Relaxed crystal structures

Ca3Zn2P4 (C2/m), relaxed in r2SCAN:
{"group": "C2/m", "cell": {"a": 15.06, "b": 4.046, "c": 6.514, "beta": 112.95}, "sites": [["Ca", "2a", 0, 0, 0], ["Ca", "4i", 0.1421, 0, 0.571], ["Zn", "4i", 0.3286, 0, 0.0287], ["P", "4i", 0.207, 0, 0.198], ["P", "4i", 0.4933, 0, 0.3223]]}

CsZn4P3 (P4/mmm), relaxed in r2SCAN:
{"group": "P4/mmm", "cell": {"a": 4.056, "c": 10.421}, "sites": [["Cs", "1a", 0, 0, 0], ["Zn", "4i", 0, 0.5, 0.3491], ["P", "1b", 0, 0, 0.5], ["P", "2h", 0.5, 0.5, 0.227]]}

SmZn3P3 (P63/mmc), relaxed in r2SCAN:
{"group": "P6_3/mmc", "cell": {"a": 4.001, "c": 19.919}, "sites": [["Sm", "2a", 0, 0, 0], ["Zn", "2c", "1/3", "2/3", 0.25], ["Zn", "4f", "1/3", "2/3", 0.6296], ["P", "2d", "1/3", "2/3", 0.75], ["P", "4f", "1/3", "2/3", 0.087]]}

RbZn4P3 (P4/mmm), relaxed in r2SCAN:
{"group": "P4/mmm", "cell": {"a": 4.033, "c": 10.14}, "sites": [["Rb", "1a", 0, 0, 0], ["Zn", "4i", 0, 0.5, 0.3444], ["P", "1b", 0, 0, 0.5], ["P", "2h", 0.5, 0.5, 0.2175]]}

KZn4P3 (R-3m), relaxed in r2SCAN:
{"group": "R-3m", "cell": {"a": 4.015, "c": 34.23}, "sites": [["K", "3a", 0, 0, 0], ["Zn", "6c", 0, 0, 0.1964], ["Zn", "6c", 0, 0, 0.4134], ["P", "3b", 0, 0, 0.5], ["P", "6c", 0, 0, 0.265]]}

RbZn4P3 (R-3m), relaxed in r2SCAN:
{"group": "R-3m", "cell": {"a": 4.025, "c": 35.244}, "sites": [["Rb", "3a", 0, 0, 0], ["Zn", "6c", 0, 0, 0.1954], ["Zn", "6c", 0, 0, 0.4161], ["P", "3b", 0, 0, 0.5], ["P", "6c", 0, 0, 0.262]]}

TbZn3P3 (P63/mmc), relaxed in r2SCAN:
{"group": "P6_3/mmc", "cell": {"a": 3.977, "c": 19.796}, "sites": [["Tb", "2a", 0, 0, 0], ["Zn", "2c", "1/3", "2/3", 0.25], ["Zn", "4f", "1/3", "2/3", 0.6289], ["P", "2d", "1/3", "2/3", 0.75], ["P", "4f", "1/3", "2/3", 0.0851]]}

ZnSnP2 (I-42d), relaxed in r2SCAN:
{"group": "I-42d", "cell": {"a": 5.65, "c": 11.325}, "sites": [["Zn", "4a", 0, 0, 0], ["Sn", "4b", 0, 0, 0.5], ["P", "8d", 0.2283, 0.25, 0.125]]}

Ca2CuZn2P3 (P63/mmc), relaxed in r2SCAN:
{"group": "P6_3/mmc", "cell": {"a": 4.015, "c": 21.465}, "sites": [["Ca", "4e", 0, 0, 0.1586], ["Cu", "2c", "1/3", "2/3", 0.25], ["Zn", "4f", "1/3", "2/3", 0.5424], ["P", "2d", "1/3", "2/3", 0.75], ["P", "4f", "1/3", "2/3", 0.0749]]}

LaCuZnP2 (P3m1), relaxed in r2SCAN:
{"group": "P3m1", "cell": {"a": 4.055, "c": 6.789}, "sites": [["La", "1a", 0, 0, 0], ["Cu", "1b", "1/3", "2/3", 0.349], ["Zn", "1c", "2/3", "1/3", 0.6083], ["P", "1b", "1/3", "2/3", 0.7153], ["P", "1c", "2/3", "1/3", 0.2555]]}
